Relaxed structures from a DFT study of P substituting for Al at the metastable form of the coincidence interface of RuAl(110) with O-terminated α-quartz SiO2(0001)

They can include metastable forms and reference structures, such as a clean host or a free molecule. Learned potentials proposed many of the starting structures, and made any amorphous part.

A periodic cell (Al65O72PRu66Si30), relaxed in r2SCAN with the first 38 atoms held:
234
Lattice="0 8.4365 0 -14.9137 0 0 -0.3775 -0.368 24.6038" pbc="T T T"
Si -12.149 1.539 21.187
Si -7.109 1.477 21.15
Si -4.589 5.694 21.161
Si -9.642 5.775 21.164
Si -2.191 1.655 21.312
Si -14.53 5.957 21.252
O -5.841 2.028 22.003
O -3.254 6.054 22.018
O -13.243 0.809 22.143
O -10.845 1.827 22.109
O -10.687 4.999 22.146
O -5.65 5.104 22.238
O -13.221 6.101 22.187
O -8.434 6.204 22.179
O -8.008 0.705 22.294
O -0.905 1.721 22.322
O -3.345 1.263 22.426
O -0.666 5.483 22.448
Al -5.066 1.272 23.49
Al -14.29 1.354 23.508
Al -2.251 5.518 23.451
Ru -9.938 3.483 23.61
Ru -6.444 3.463 23.625
Al -11.145 5.762 23.739
Ru -9.379 7.643 23.668
Ru -12.75 7.711 23.694
Ru -3.587 7.673 23.72
Al -10.987 1.09 23.755
Al -8.199 1.656 23.828
Ru -0.695 3.489 23.822
Al -8.128 5.328 23.751
Al -14.022 5.457 23.793
Ru -6.732 7.784 23.785
Al -2.129 1.328 23.922
Ru -3.637 3.45 23.909
Al -5.231 5.747 23.873
Ru -0.716 7.587 23.914
Ru -12.616 3.34 23.998
Ru -6.24 1.72 1.112
Ru -12.247 1.821 1.059
Ru -3.237 5.912 1.118
Ru -9.244 5.962 1.143
Ru -9.26 1.733 1.188
Ru -0.245 1.709 1.208
Ru -3.335 1.764 1.193
Al -7.762 3.847 1.171
Ru -12.217 5.93 1.183
Ru -6.298 5.969 1.186
Ru -0.344 6.011 1.15
Al -10.741 8.055 1.158
Al -4.75 8.058 1.208
Al -1.742 3.821 1.305
Al -13.818 3.899 1.333
Al -10.636 3.88 1.318
Al -4.842 3.87 1.261
Al -13.657 8.066 1.267
Al -7.779 8.072 1.259
Al -1.855 8.111 1.285
Al -13.69 1.736 3.324
Al -7.733 1.723 3.297
Al -4.806 1.748 3.314
Al -1.796 1.735 3.312
Al -10.767 1.75 3.305
Ru -9.22 3.833 3.348
Ru -3.288 3.842 3.332
Ru -12.231 3.856 3.344
Ru -6.296 3.862 3.315
Al -13.736 5.965 3.31
Al -10.722 5.95 3.307
Al -7.792 5.978 3.303
Al -4.747 5.954 3.27
Al -1.797 5.96 3.321
Ru -12.211 8.062 3.306
Ru -9.273 8.081 3.303
Ru -6.258 8.061 3.311
Ru -3.292 8.071 3.322
Ru -0.296 8.069 3.332
Ru -0.307 3.844 3.385
Ru -12.238 1.729 5.446
Ru -3.301 1.74 5.428
Ru -0.29 1.737 5.429
Ru -9.256 1.759 5.436
Ru -6.259 1.756 5.447
Al -10.778 3.844 5.449
Al -4.768 3.855 5.412
Ru -9.258 5.938 5.438
Ru -12.235 5.957 5.426
Ru -6.259 5.958 5.384
Ru -3.279 5.965 5.422
Ru -0.305 5.955 5.436
Al -13.724 8.059 5.428
Al -10.744 8.065 5.413
Al -7.78 8.073 5.392
Al -4.756 8.071 5.399
Al -1.793 8.071 5.441
Al -13.7 3.847 5.48
Al -1.809 3.847 5.471
Al -7.741 3.851 5.461
Al -10.774 1.742 7.547
Al -7.742 1.739 7.524
Al -1.803 1.792 7.452
Al -10.756 5.945 7.529
Al -1.797 5.919 7.531
Al -13.753 5.958 7.509
Al -7.713 5.973 7.465
Al -4.757 5.979 7.459
Ru -12.246 8.053 7.54
Ru -9.291 8.056 7.519
Ru -6.22 8.093 7.454
Al -13.744 1.728 7.564
Al -4.751 1.744 7.606
Ru -12.236 3.848 7.639
Ru -9.234 3.842 7.577
Ru -6.242 3.847 7.588
Ru -3.326 3.846 7.572
Ru -0.287 3.836 7.579
Ru -3.243 8.089 7.586
Ru -0.354 8.067 7.608
Al -7.733 8.073 9.352
Al -1.811 3.935 9.513
P -1.814 7.966 9.461
Al -13.672 8.059 9.546
Ru -7.765 3.941 9.638
Ru -6.166 6 9.611
Al -4.818 8.13 9.599
Ru -9.286 1.688 9.672
Al -13.834 3.79 9.726
Al -10.589 3.809 9.694
Al -4.783 3.844 9.72
Ru -12.304 5.892 9.734
Ru -9.184 5.983 9.711
Ru -3.305 6.066 9.674
Al -10.87 8.048 9.658
Ru -3.123 1.639 9.789
Ru -0.451 1.618 9.791
Ru -12.286 1.735 9.797
Ru -6.275 1.749 9.789
Ru -0.294 6.045 9.801
Ru -10.69 5.843 11.573
Ru -9.163 8.032 11.573
Ru -6.854 8.232 11.558
Al -7.823 2.466 11.668
Ru -12.044 3.744 11.7
Al -1.855 5.685 11.733
Al -13.837 1.262 11.847
Al -4.662 1.615 11.789
Ru -10.763 1.752 11.8
Al -1.257 2.69 11.85
Al -7.091 5.63 11.863
Al -13.475 6.373 12.065
O -2.141 4.069 12.707
O -4.952 0.159 12.786
O -7.331 4.141 12.792
O -14.37 8.106 12.757
O -13.512 4.746 12.944
O -4.433 2.81 13.028
O -10.281 0.275 13.109
O -8.972 2.42 13.076
O -14.754 2.455 13.08
O -12.001 6.749 13.096
O -1.728 6.757 13.077
O -6.653 6.724 13.231
Si -3.372 3.69 13.796
Si -0.727 7.757 13.796
Si -13.953 3.595 13.995
Si -8.343 3.604 13.97
Si -11.205 7.771 14.05
Si -5.81 7.903 13.975
O -1.578 0.59 14.361
O -4.078 4.987 14.428
O -9.416 4.677 14.511
O -6.832 0.534 14.644
O -12.253 0.289 14.825
O -12.772 2.859 14.848
O -2.622 2.901 14.987
O -14.897 4.381 15.041
O -14.934 7.057 15.076
O -10.222 7.067 15.127
O -7.463 3.06 15.208
O -4.884 7.336 15.165
Si -2.014 1.55 15.601
Si -12.212 1.612 15.743
Si -9.571 5.73 15.744
Si -4.405 5.902 15.718
Si -7.014 1.627 15.813
Si -14.572 5.725 15.891
O -10.701 1.861 16.274
O -13.009 5.802 16.289
O -0.692 1.918 16.443
O -8.109 5.971 16.381
O -3.105 0.928 16.621
O -5.61 1.832 16.575
O -3.043 6.115 16.551
O -5.565 5.271 16.666
O -8.181 1.132 16.807
O -10.556 5.165 16.9
O -13.147 1.325 17.029
O -0.524 5.621 17.236
Si -9.64 1.416 17.431
Si -6.978 5.488 17.441
Si -4.433 1.235 17.498
Si -12.014 5.484 17.525
Si -14.629 1.477 17.64
Si -2.051 5.664 17.729
O -4.889 -0.15 18.179
O -10.071 0.036 18.151
O -7.411 4.11 18.18
O -2.452 4.198 18.247
O -15.161 0.091 18.274
O -12.547 4.188 18.324
O -9.557 2.616 18.509
O -11.98 6.738 18.543
O -6.859 6.638 18.57
O -4.161 2.3 18.688
O -14.601 2.6 18.801
O -2.102 6.732 18.94
Si -8.494 3.569 19.268
Si -5.915 7.724 19.293
Si -11.034 7.827 19.278
Si -3.406 3.543 19.362
Si -13.559 3.645 19.459
Si -1.118 7.889 19.473
O -6.789 0.484 19.918
O -11.911 0.583 19.908
O -4.422 4.647 19.934
O -9.244 4.83 19.921
O -14.42 4.85 20.098
O -2.061 0.557 20.161
O -7.818 2.754 20.473
O -10.222 7.124 20.478
O -5.101 7.072 20.509
O -12.731 2.944 20.642
O -2.502 3.065 20.622
O -15.023 7.333 20.599

A periodic cell (Al65O72PRu66Si30), relaxed in r2SCAN with the first 38 atoms held:
234
Lattice="0 8.4365 0 -14.9137 0 0 -0.3775 -0.368 24.6038" pbc="T T T"
Si -12.149 1.539 21.187
Si -7.109 1.477 21.15
Si -4.589 5.694 21.161
Si -9.642 5.775 21.164
Si -2.191 1.655 21.312
Si -14.53 5.957 21.252
O -5.841 2.028 22.003
O -3.254 6.054 22.018
O -13.243 0.809 22.143
O -10.845 1.827 22.109
O -10.687 4.999 22.146
O -5.65 5.104 22.238
O -13.221 6.101 22.187
O -8.434 6.204 22.179
O -8.008 0.705 22.294
O -0.905 1.721 22.322
O -3.345 1.263 22.426
O -0.666 5.483 22.448
Al -5.066 1.272 23.49
Al -14.29 1.354 23.508
Al -2.251 5.518 23.451
Ru -9.938 3.483 23.61
Ru -6.444 3.463 23.625
Al -11.145 5.762 23.739
Ru -9.379 7.643 23.668
Ru -12.75 7.711 23.694
Ru -3.587 7.673 23.72
Al -10.987 1.09 23.755
Al -8.199 1.656 23.828
Ru -0.695 3.489 23.822
Al -8.128 5.328 23.751
Al -14.022 5.457 23.793
Ru -6.732 7.784 23.785
Al -2.129 1.328 23.922
Ru -3.637 3.45 23.909
Al -5.231 5.747 23.873
Ru -0.716 7.587 23.914
Ru -12.616 3.34 23.998
Ru -6.238 1.723 1.115
Ru -12.247 1.822 1.058
Ru -3.24 5.915 1.118
Ru -9.242 5.964 1.142
Ru -0.342 6.013 1.148
Ru -9.259 1.734 1.188
Ru -0.244 1.709 1.208
Ru -3.335 1.765 1.194
Al -7.762 3.847 1.171
Ru -12.217 5.932 1.182
Ru -6.298 5.97 1.186
Al -10.742 8.056 1.163
Al -4.753 8.06 1.204
Al -1.741 3.824 1.302
Al -13.816 3.9 1.334
Al -10.635 3.881 1.318
Al -4.843 3.872 1.26
Al -13.654 8.068 1.266
Al -7.777 8.074 1.261
Al -1.854 8.111 1.287
Al -13.692 1.741 3.334
Al -7.731 1.724 3.299
Al -1.798 1.735 3.31
Al -10.761 1.751 3.302
Al -4.801 1.751 3.326
Ru -9.216 3.835 3.349
Ru -3.287 3.843 3.329
Ru -12.226 3.856 3.345
Ru -6.293 3.862 3.316
Al -13.734 5.965 3.311
Al -10.718 5.954 3.301
Al -7.791 5.98 3.301
Al -4.744 5.954 3.272
Al -1.799 5.965 3.303
Ru -12.215 8.066 3.312
Ru -9.268 8.082 3.306
Ru -6.253 8.064 3.315
Ru -3.299 8.074 3.319
Ru -0.291 8.072 3.332
Ru -0.309 3.845 3.382
Ru -12.224 1.727 5.446
Ru -3.287 1.746 5.443
Ru -0.31 1.742 5.434
Ru -9.252 1.759 5.44
Al -4.761 3.857 5.41
Ru -9.254 5.942 5.436
Ru -12.222 5.966 5.42
Ru -6.257 5.959 5.378
Ru -3.264 5.965 5.413
Ru -0.329 5.957 5.42
Al -13.729 8.065 5.446
Al -10.742 8.068 5.415
Al -7.769 8.076 5.399
Al -4.752 8.077 5.412
Al -1.796 8.08 5.422
Ru -6.258 1.76 5.454
Al -13.696 3.849 5.461
Al -10.768 3.848 5.452
Al -1.813 3.844 5.475
Al -7.745 3.853 5.463
Al -13.754 5.919 7.426
Al -4.759 5.978 7.433
Al -10.766 1.742 7.546
Al -7.739 1.739 7.53
Al -1.797 1.749 7.54
Al -13.737 1.775 7.485
Al -10.748 5.947 7.527
Al -7.701 5.973 7.462
Ru -9.295 8.054 7.515
Ru -6.218 8.091 7.477
Ru -3.252 8.079 7.541
Al -4.744 1.752 7.61
Ru -9.231 3.848 7.597
Ru -6.24 3.849 7.579
Ru -12.231 3.861 7.646
Ru -3.315 3.859 7.563
Ru -0.287 3.852 7.562
Al -1.799 5.966 7.596
Ru -12.277 8.044 7.614
Ru -0.308 8.056 7.602
P -13.748 8.121 9.401
Al -7.747 8.069 9.354
Al -1.768 3.954 9.498
Ru -6.122 6.017 9.637
Al -4.713 8.162 9.605
Ru -9.281 1.71 9.674
Al -13.811 3.787 9.711
Al -10.627 3.823 9.707
Al -4.836 3.795 9.725
Ru -7.743 3.947 9.651
Ru -3.416 5.947 9.701
Ru -12.4 6.026 9.719
Ru -9.165 5.969 9.697
Al -1.905 8.007 9.695
Al -10.784 8.052 9.662
Ru -12.316 1.632 9.763
Ru -0.281 1.601 9.761
Ru -6.287 1.714 9.802
Ru -3.156 1.805 9.834
Ru -0.163 6.079 9.799
Ru -10.746 5.885 11.5
Ru -6.848 8.233 11.546
Ru -12.121 3.683 11.65
Ru -9.15 8.01 11.591
Al -7.845 2.462 11.679
Al -1.857 5.686 11.685
Al -4.623 1.626 11.831
Ru -10.814 1.71 11.772
Al -1.415 2.557 11.779
Al -13.846 1.278 11.902
Al -6.999 5.606 11.894
Al -13.473 6.352 12.143
O -2.164 4.05 12.655
O -4.959 0.156 12.793
O -7.34 4.124 12.796
O -14.354 8.08 12.761
O -13.549 4.706 12.945
O -10.304 0.259 13.102
O -14.839 2.416 13.082
O -9.013 2.43 13.071
O -4.486 2.828 13.078
O -11.994 6.704 13.141
O -1.691 6.716 13.066
O -6.643 6.711 13.259
Si -3.367 3.7 13.78
Si -0.719 7.728 13.804
Si -14.02 3.551 13.982
Si -8.366 3.599 13.972
Si -5.808 7.902 13.989
Si -11.201 7.754 14.068
O -1.59 0.544 14.372
O -4.041 5.006 14.432
O -9.426 4.682 14.516
O -6.837 0.53 14.65
O -12.255 0.264 14.841
O -12.827 2.818 14.831
O -2.602 2.889 14.951
O -14.924 4.363 15.047
O -14.916 7.035 15.079
O -10.198 7.077 15.142
O -7.486 3.052 15.207
O -4.877 7.345 15.18
Si -2.017 1.54 15.588
Si -12.232 1.601 15.741
Si -4.389 5.909 15.724
Si -7.027 1.625 15.815
Si -9.56 5.731 15.752
Si -14.569 5.698 15.895
O -10.721 1.872 16.27
O -13.004 5.768 16.285
O -0.696 1.903 16.435
O -8.093 5.962 16.378
O -3.118 0.942 16.612
O -5.629 1.836 16.585
O -3.029 6.128 16.56
O -5.548 5.268 16.669
O -8.199 1.127 16.802
O -10.544 5.173 16.913
O -13.153 1.314 17.036
O -0.514 5.614 17.247
Si -9.657 1.421 17.424
Si -6.964 5.482 17.441
Si -4.441 1.239 17.497
Si -12.009 5.475 17.528
Si -14.636 1.474 17.639
Si -2.043 5.661 17.736
O -10.089 0.041 18.145
O -4.888 -0.148 18.179
O -7.405 4.107 18.181
O -2.455 4.195 18.243
O -15.17 0.091 18.279
O -12.538 4.18 18.332
O -9.56 2.62 18.504
O -11.99 6.735 18.542
O -6.851 6.634 18.57
O -4.166 2.299 18.69
O -14.607 2.603 18.794
O -2.095 6.72 18.954
Si -8.494 3.568 19.265
Si -5.912 7.723 19.293
Si -11.041 7.825 19.275
Si -3.408 3.542 19.361
Si -13.561 3.643 19.459
Si -1.119 7.886 19.48
O -6.788 0.482 19.92
O -11.915 0.58 19.91
O -4.421 4.647 19.935
O -9.241 4.829 19.923
O -14.42 4.851 20.098
O -2.066 0.553 20.166
O -7.82 2.751 20.471
O -10.224 7.121 20.473
O -5.098 7.074 20.511
O -12.739 2.942 20.646
O -2.501 3.065 20.62
O -15.02 7.337 20.606

A periodic cell (Al65O72PRu66Si30), relaxed in r2SCAN with the first 38 atoms held:
234
Lattice="0 8.4365 0 -14.9137 0 0 -0.3775 -0.368 24.6038" pbc="T T T"
Si -12.149 1.539 21.187
Si -7.109 1.477 21.15
Si -4.589 5.694 21.161
Si -9.642 5.775 21.164
Si -2.191 1.655 21.312
Si -14.53 5.957 21.252
O -5.841 2.028 22.003
O -3.254 6.054 22.018
O -13.243 0.809 22.143
O -10.845 1.827 22.109
O -10.687 4.999 22.146
O -5.65 5.104 22.238
O -13.221 6.101 22.187
O -8.434 6.204 22.179
O -8.008 0.705 22.294
O -0.905 1.721 22.322
O -3.345 1.263 22.426
O -0.666 5.483 22.448
Al -5.066 1.272 23.49
Al -14.29 1.354 23.508
Al -2.251 5.518 23.451
Ru -9.938 3.483 23.61
Ru -6.444 3.463 23.625
Al -11.145 5.762 23.739
Ru -9.379 7.643 23.668
Ru -12.75 7.711 23.694
Ru -3.587 7.673 23.72
Al -10.987 1.09 23.755
Al -8.199 1.656 23.828
Ru -0.695 3.489 23.822
Al -8.128 5.328 23.751
Al -14.022 5.457 23.793
Ru -6.732 7.784 23.785
Al -2.129 1.328 23.922
Ru -3.637 3.45 23.909
Al -5.231 5.747 23.873
Ru -0.716 7.587 23.914
Ru -12.616 3.34 23.998
Ru -6.243 1.72 1.114
Ru -12.249 1.819 1.06
Ru -3.241 5.912 1.12
Ru -9.246 5.962 1.142
Ru -0.345 6.01 1.15
Ru -9.262 1.732 1.189
Ru -0.247 1.707 1.208
Ru -3.338 1.761 1.194
Al -7.767 3.846 1.172
Ru -12.219 5.93 1.183
Ru -6.3 5.968 1.186
Al -10.744 8.055 1.162
Al -4.756 8.058 1.206
Al -1.744 3.821 1.3
Al -13.816 3.897 1.333
Al -10.639 3.879 1.319
Al -4.846 3.868 1.26
Al -13.658 8.065 1.267
Al -7.781 8.071 1.264
Al -1.859 8.108 1.285
Al -13.694 1.735 3.324
Al -10.771 1.748 3.307
Al -7.738 1.721 3.299
Al -4.815 1.748 3.32
Al -1.799 1.731 3.31
Ru -3.289 3.839 3.328
Ru -6.301 3.859 3.313
Al -4.751 5.948 3.272
Al -13.742 5.963 3.309
Al -10.723 5.95 3.306
Al -7.798 5.976 3.299
Al -1.8 5.961 3.314
Ru -12.218 8.059 3.31
Ru -9.276 8.081 3.309
Ru -6.259 8.059 3.32
Ru -3.304 8.07 3.323
Ru -0.301 8.068 3.329
Ru -9.226 3.832 3.352
Ru -0.313 3.842 3.381
Ru -12.233 3.855 3.351
Ru -12.25 1.736 5.448
Ru -3.301 1.74 5.425
Ru -0.299 1.738 5.426
Ru -9.261 1.762 5.442
Al -4.773 3.851 5.4
Ru -12.244 5.946 5.421
Ru -9.258 5.936 5.439
Ru -6.27 5.956 5.38
Ru -3.275 5.958 5.415
Ru -0.319 5.95 5.434
Al -13.734 8.057 5.437
Al -10.755 8.064 5.416
Al -7.787 8.073 5.405
Al -4.762 8.07 5.421
Al -1.803 8.07 5.429
Ru -6.272 1.751 5.454
Al -13.71 3.845 5.473
Al -10.774 3.843 5.465
Al -7.755 3.847 5.46
Al -1.812 3.842 5.47
Al -4.772 5.973 7.43
Al -10.786 1.699 7.515
Al -7.773 1.743 7.539
Al -1.811 1.751 7.482
Ru -3.334 3.848 7.546
Al -13.752 5.948 7.498
Al -10.764 5.984 7.488
Al -7.725 5.962 7.469
Ru -12.26 8.054 7.546
Ru -9.305 8.062 7.529
Ru -6.242 8.085 7.486
Ru -3.27 8.069 7.548
Ru -0.344 8.054 7.548
Al -13.757 1.73 7.568
Al -4.76 1.738 7.595
Ru -9.276 3.846 7.645
Ru -6.258 3.84 7.564
Ru -0.285 3.838 7.557
Al -1.809 5.949 7.594
Ru -12.19 3.839 7.718
Al -7.775 8.057 9.359
Al -1.819 3.96 9.496
Al -13.761 8.066 9.533
P -10.624 3.81 9.568
Ru -6.141 6.011 9.631
Al -4.731 8.157 9.601
Ru -9.389 1.789 9.712
Al -13.848 3.758 9.726
Al -4.823 3.783 9.697
Ru -7.68 3.944 9.673
Ru -12.284 5.902 9.706
Ru -9.244 5.918 9.702
Ru -3.445 5.949 9.701
Al -1.821 7.949 9.67
Al -10.877 8.046 9.668
Ru -12.296 1.698 9.792
Ru -6.316 1.72 9.779
Ru -0.466 1.718 9.782
Ru -3.168 1.759 9.774
Ru -0.215 5.936 9.816
Ru -11.864 3.837 11.528
Ru -6.837 8.219 11.531
Ru -10.642 5.916 11.599
Ru -9.155 8.118 11.569
Al -7.822 2.43 11.688
Al -1.865 5.733 11.694
Al -13.83 1.235 11.818
Al -4.657 1.608 11.791
Ru -10.796 1.774 11.873
Al -1.208 2.736 11.853
Al -7.032 5.608 11.889
Al -13.458 6.34 12.041
O -2.129 4.087 12.693
O -14.36 8.107 12.748
O -4.939 0.142 12.775
O -7.308 4.129 12.819
O -13.365 4.673 12.874
O -4.413 2.797 13.031
O -10.29 0.28 13.137
O -8.987 2.439 13.084
O -14.695 2.453 13.056
O -12.01 6.765 13.089
O -1.723 6.77 13.074
O -6.657 6.723 13.246
Si -3.354 3.697 13.782
Si -0.715 7.766 13.787
Si -13.87 3.583 13.955
Si -8.339 3.608 13.985
Si -5.803 7.904 13.97
Si -11.216 7.766 14.065
O -1.557 0.605 14.356
O -4.077 4.988 14.412
O -9.413 4.684 14.516
O -6.818 0.546 14.635
O -12.715 2.843 14.833
O -12.262 0.268 14.857
O -2.596 2.922 14.98
O -14.826 4.404 14.962
O -14.922 7.066 15.07
O -10.226 7.06 15.135
O -7.477 3.053 15.229
O -4.879 7.339 15.164
Si -1.994 1.567 15.593
Si -4.399 5.9 15.706
Si -12.189 1.604 15.755
Si -7.002 1.623 15.818
Si -9.565 5.731 15.753
Si -14.547 5.725 15.862
O -10.673 1.839 16.273
O -12.992 5.809 16.285
O -0.673 1.934 16.439
O -8.101 5.973 16.382
O -3.034 6.107 16.536
O -3.087 0.944 16.614
O -5.594 1.836 16.569
O -5.557 5.27 16.658
O -8.155 1.11 16.821
O -10.545 5.165 16.913
O -13.128 1.353 17.044
O -0.516 5.579 17.193
Si -9.616 1.404 17.437
Si -6.966 5.492 17.439
Si -4.416 1.241 17.494
Si -12.006 5.487 17.528
Si -14.617 1.49 17.64
Si -2.035 5.657 17.708
O -4.872 -0.142 18.179
O -10.056 0.031 18.164
O -7.399 4.118 18.186
O -2.444 4.202 18.248
O -15.145 0.101 18.272
O -12.545 4.192 18.325
O -9.54 2.615 18.503
O -11.977 6.743 18.544
O -6.844 6.647 18.562
O -4.152 2.305 18.685
O -14.603 2.607 18.806
O -2.073 6.734 18.911
Si -8.486 3.573 19.268
Si -5.903 7.731 19.29
Si -11.03 7.829 19.282
Si -3.399 3.548 19.361
Si -13.556 3.648 19.461
Si -1.106 7.895 19.466
O -6.781 0.488 19.917
O -11.909 0.586 19.906
O -4.418 4.648 19.934
O -9.243 4.832 19.92
O -14.418 4.853 20.097
O -2.056 0.556 20.16
O -7.817 2.756 20.476
O -10.225 7.125 20.486
O -5.095 7.074 20.508
O -12.729 2.946 20.643
O -2.499 3.066 20.623
O -15.02 7.334 20.598

A periodic cell (Al65O72PRu66Si30, net moment 7.3 μB), relaxed in r2SCAN with the first 38 atoms held:
234
Lattice="0 8.4365 0 -14.9137 0 0 -0.3775 -0.368 24.6038" pbc="T T T"
Si -12.149 1.539 21.187
Si -7.109 1.477 21.15
Si -4.589 5.694 21.161
Si -9.642 5.775 21.164
Si -2.191 1.655 21.312
Si -14.53 5.957 21.252
O -5.841 2.028 22.003
O -3.254 6.054 22.018
O -13.243 0.809 22.143
O -10.845 1.827 22.109
O -10.687 4.999 22.146
O -5.65 5.104 22.238
O -13.221 6.101 22.187
O -8.434 6.204 22.179
O -8.008 0.705 22.294
O -0.905 1.721 22.322
O -3.345 1.263 22.426
O -0.666 5.483 22.448
Al -5.066 1.272 23.49
Al -14.29 1.354 23.508
Al -2.251 5.518 23.451
Ru -9.938 3.483 23.61
Ru -6.444 3.463 23.625
Al -11.145 5.762 23.739
Ru -9.379 7.643 23.668
Ru -12.75 7.711 23.694
Ru -3.587 7.673 23.72
Al -10.987 1.09 23.755
Al -8.199 1.656 23.828
Ru -0.695 3.489 23.822
Al -8.128 5.328 23.751
Al -14.022 5.457 23.793
Ru -6.732 7.784 23.785
Al -2.129 1.328 23.922
Ru -3.637 3.45 23.909
Al -5.231 5.747 23.873
Ru -0.716 7.587 23.914
Ru -12.616 3.34 23.998
Ru -6.237 1.717 1.114
Ru -12.247 1.819 1.059
Ru -3.239 5.909 1.117
Ru -9.242 5.958 1.143
Ru -0.341 6.007 1.148
Ru -9.256 1.726 1.189
Ru -0.246 1.702 1.208
Ru -3.337 1.76 1.192
Al -7.76 3.843 1.17
Ru -12.216 5.906 1.17
Ru -6.298 5.965 1.186
Al -10.741 8.05 1.16
Al -4.753 8.055 1.204
Al -1.74 3.818 1.304
Al -13.833 3.888 1.345
Al -10.62 3.867 1.322
Al -4.845 3.867 1.26
Al -13.653 8.06 1.264
Al -7.777 8.067 1.261
Al -1.855 8.105 1.287
Al -13.692 1.734 3.338
Al -10.76 1.744 3.304
Al -7.729 1.715 3.299
Al -4.802 1.745 3.325
Al -1.796 1.726 3.31
Ru -12.225 3.847 3.339
Ru -3.286 3.835 3.325
Ru -6.295 3.856 3.317
Al -10.718 5.945 3.301
Al -4.744 5.947 3.27
Al -13.731 5.956 3.315
Al -7.792 5.975 3.302
Al -1.799 5.959 3.303
Ru -12.214 8.057 3.306
Ru -9.269 8.074 3.306
Ru -6.251 8.056 3.315
Ru -3.299 8.067 3.318
Ru -0.288 8.063 3.331
Ru -9.211 3.829 3.352
Ru -0.312 3.839 3.388
Ru -9.252 1.749 5.437
Ru -3.285 1.735 5.439
Ru -0.308 1.732 5.436
Al -4.756 3.846 5.403
Ru -9.255 5.934 5.441
Ru -6.257 5.949 5.378
Ru -0.326 5.948 5.42
Ru -12.218 5.956 5.425
Ru -3.264 5.958 5.411
Al -13.724 8.055 5.445
Al -10.748 8.059 5.412
Al -7.767 8.066 5.396
Al -4.752 8.069 5.411
Al -1.792 8.07 5.42
Ru -12.221 1.718 5.451
Ru -6.258 1.751 5.453
Al -13.689 3.839 5.46
Al -10.765 3.838 5.452
Al -7.748 3.844 5.468
Al -1.815 3.836 5.471
Al -13.748 5.904 7.427
Al -4.761 5.969 7.429
Al -10.766 1.729 7.55
Al -7.746 1.729 7.529
Al -1.795 1.737 7.536
Al -13.735 1.764 7.488
Al -10.749 5.938 7.546
Al -7.697 5.967 7.466
Ru -9.292 8.046 7.505
Ru -6.216 8.085 7.478
Ru -3.25 8.069 7.536
Al -4.737 1.739 7.605
Ru -12.221 3.847 7.646
Ru -9.229 3.842 7.614
Ru -6.232 3.834 7.57
Ru -3.316 3.848 7.557
Ru -0.291 3.841 7.553
Al -1.801 5.955 7.592
Ru -12.278 8.031 7.615
Ru -0.305 8.042 7.608
Al -7.749 8.062 9.35
P -13.751 8.133 9.408
Al -1.773 3.948 9.495
Ru -7.697 3.935 9.633
Ru -6.121 6.004 9.647
Al -10.774 8.031 9.644
Al -4.708 8.158 9.602
Ru -9.286 1.7 9.675
Al -13.81 3.763 9.674
Al -10.635 3.829 9.732
Al -4.807 3.782 9.727
Ru -3.428 5.943 9.688
Ru -12.461 6.045 9.746
Ru -9.148 5.964 9.697
Al -1.902 7.991 9.693
Ru -12.311 1.607 9.768
Ru -0.289 1.596 9.766
Ru -6.284 1.716 9.793
Ru -3.146 1.791 9.837
Ru -0.184 6.047 9.79
Ru -10.744 5.895 11.519
Ru -6.832 8.255 11.535
Ru -12.198 3.646 11.634
Ru -9.141 7.998 11.581
Al -7.875 2.431 11.686
Al -1.892 5.681 11.68
Al -4.614 1.619 11.833
Ru -10.819 1.719 11.783
Al -1.431 2.554 11.783
Al -13.869 1.27 11.908
Al -7.151 5.668 11.892
Al -13.465 6.353 12.169
O -2.18 4.047 12.655
O -4.963 0.147 12.792
O -7.403 4.14 12.757
O -14.363 8.069 12.766
O -13.568 4.697 12.951
O -10.311 0.231 13.091
O -14.864 2.407 13.094
O -9.018 2.404 13.103
O -4.497 2.82 13.083
O -1.699 6.708 13.061
O -12.004 6.689 13.184
O -6.677 6.716 13.273
Si -3.379 3.694 13.784
Si -0.732 7.717 13.807
Si -14.039 3.542 13.991
Si -8.375 3.601 13.971
Si -5.822 7.898 13.989
Si -11.201 7.752 14.085
O -1.602 0.531 14.376
O -4.049 4.999 14.439
O -9.439 4.673 14.53
O -6.833 0.541 14.652
O -12.841 2.816 14.837
O -12.251 0.27 14.851
O -2.607 2.881 14.949
O -14.937 4.357 15.058
O -14.925 7.025 15.08
O -7.459 3.072 15.19
O -10.194 7.081 15.159
O -4.885 7.341 15.176
Si -2.023 1.534 15.589
Si -12.238 1.606 15.749
Si -4.393 5.909 15.725
Si -7.023 1.642 15.809
Si -9.563 5.729 15.762
Si -14.575 5.693 15.902
O -10.731 1.885 16.279
O -13.01 5.764 16.29
O -0.701 1.898 16.434
O -8.094 5.956 16.385
O -3.123 0.939 16.617
O -5.63 1.845 16.592
O -3.031 6.131 16.559
O -5.547 5.269 16.678
O -8.205 1.152 16.789
O -10.548 5.171 16.923
O -13.159 1.314 17.044
O -0.518 5.616 17.256
Si -9.659 1.43 17.425
Si -6.964 5.479 17.447
Si -4.446 1.24 17.5
Si -12.014 5.476 17.533
Si -14.644 1.472 17.641
Si -2.049 5.662 17.738
O -10.084 0.045 18.144
O -4.894 -0.15 18.177
O -7.402 4.103 18.186
O -2.462 4.193 18.241
O -15.177 0.089 18.279
O -12.542 4.181 18.338
O -9.563 2.622 18.511
O -11.991 6.74 18.542
O -6.856 6.632 18.576
O -4.167 2.295 18.698
O -14.614 2.603 18.797
O -2.103 6.718 18.958
Si -8.493 3.568 19.268
Si -5.915 7.722 19.294
Si -11.039 7.828 19.273
Si -3.409 3.54 19.362
Si -13.567 3.641 19.461
Si -1.124 7.884 19.482
O -6.79 0.483 19.92
O -11.913 0.583 19.909
O -4.423 4.646 19.937
O -9.24 4.83 19.923
O -14.424 4.849 20.099
O -2.069 0.552 20.167
O -7.823 2.751 20.476
O -10.224 7.121 20.471
O -5.098 7.074 20.511
O -12.744 2.941 20.649
O -2.5 3.065 20.621
O -15.022 7.336 20.605
